Relaxed structures: R-3m Bi3Se4(0001) on Pm-3m MgPd(111)

1 cell of Bi3Se4(0001) on 1 of MgPd(111), with [11-20] along [10-1]; the film is strained by +2.7% and +2.7% in the plane and −4.3% along its normal. The learned potential PET-MAD placed the film on the substrate, for up to three pairs of terminations. DFT then relaxed up to 6 Å on each side of the interface, with the rest of the substrate held and the rest of the film rigid, and the same atoms of each slab alone.

The interface (Bi3Mg7Pd7Se4), relaxed in r2SCAN+rVV10:
21
Lattice="4.4437 0 0 -2.2219 3.8484 0 0 0 35.84" pbc="T T F"
Mg 0.004 2.569 6.589
Pd 2.224 1.285 7.624
Mg 0.004 0.002 8.364
Pd 0.003 2.566 9.315
Mg 2.224 1.282 10.243
Pd 0.001 0 11.116
Mg 0 2.566 12.012
Pd 2.222 1.283 12.92
Mg 2.22 3.845 13.842
Pd -0.008 2.555 14.756
Mg 2.222 1.274 15.618
Pd 0.025 0.006 16.54
Mg 0.018 2.569 17.482
Pd 2.288 1.316 18.248
Se 1.663 3.517 19.632
Bi 1.597 0.967 21.078
Se -0.635 2.21 22.93
Bi 1.562 3.498 24.483
Se 1.561 0.933 26.041
Bi -0.659 2.213 27.959
Se 1.561 3.498 29.271

The strained slab of R-3m Bi3Se4(0001) alone (Bi3Se4), relaxed in r2SCAN+rVV10:
7
Lattice="4.4437 0 0 -2.2219 3.8484 0 0 0 23.04" pbc="T T F"
Se 1.542 3.391 6.748
Bi 1.447 0.88 8.07
Se -0.669 2.102 9.968
Bi 1.478 3.428 11.52
Se 1.477 0.863 13.077
Bi -0.743 2.143 14.995
Se 1.476 3.428 16.307

The interface (Bi3Mg7Pd7Se4), relaxed in r2SCAN+rVV10:
21
Lattice="4.4437 0 0 -2.2219 3.8484 0 0 0 35.84" pbc="T T F"
Pd 2.225 1.286 6.539
Mg 0.003 0.002 7.163
Pd 0.003 2.568 8.057
Mg 2.223 1.283 9.044
Pd 0.001 0.001 9.932
Mg 0 2.565 10.795
Pd 2.222 1.283 11.71
Mg 0 0 12.617
Pd -0.009 2.57 13.494
Mg 2.213 1.287 14.409
Pd 4.426 0.009 15.398
Mg -0.021 2.576 16.224
Pd 2.208 1.291 17.04
Mg 4.407 0.018 18.175
Se 2.13 1.322 19.602
Bi -0.143 2.64 21.348
Se 4.322 0.06 22.835
Bi 2.107 1.339 24.453
Se -0.116 2.623 26.01
Bi 4.329 0.055 27.928
Se 2.105 1.34 29.24
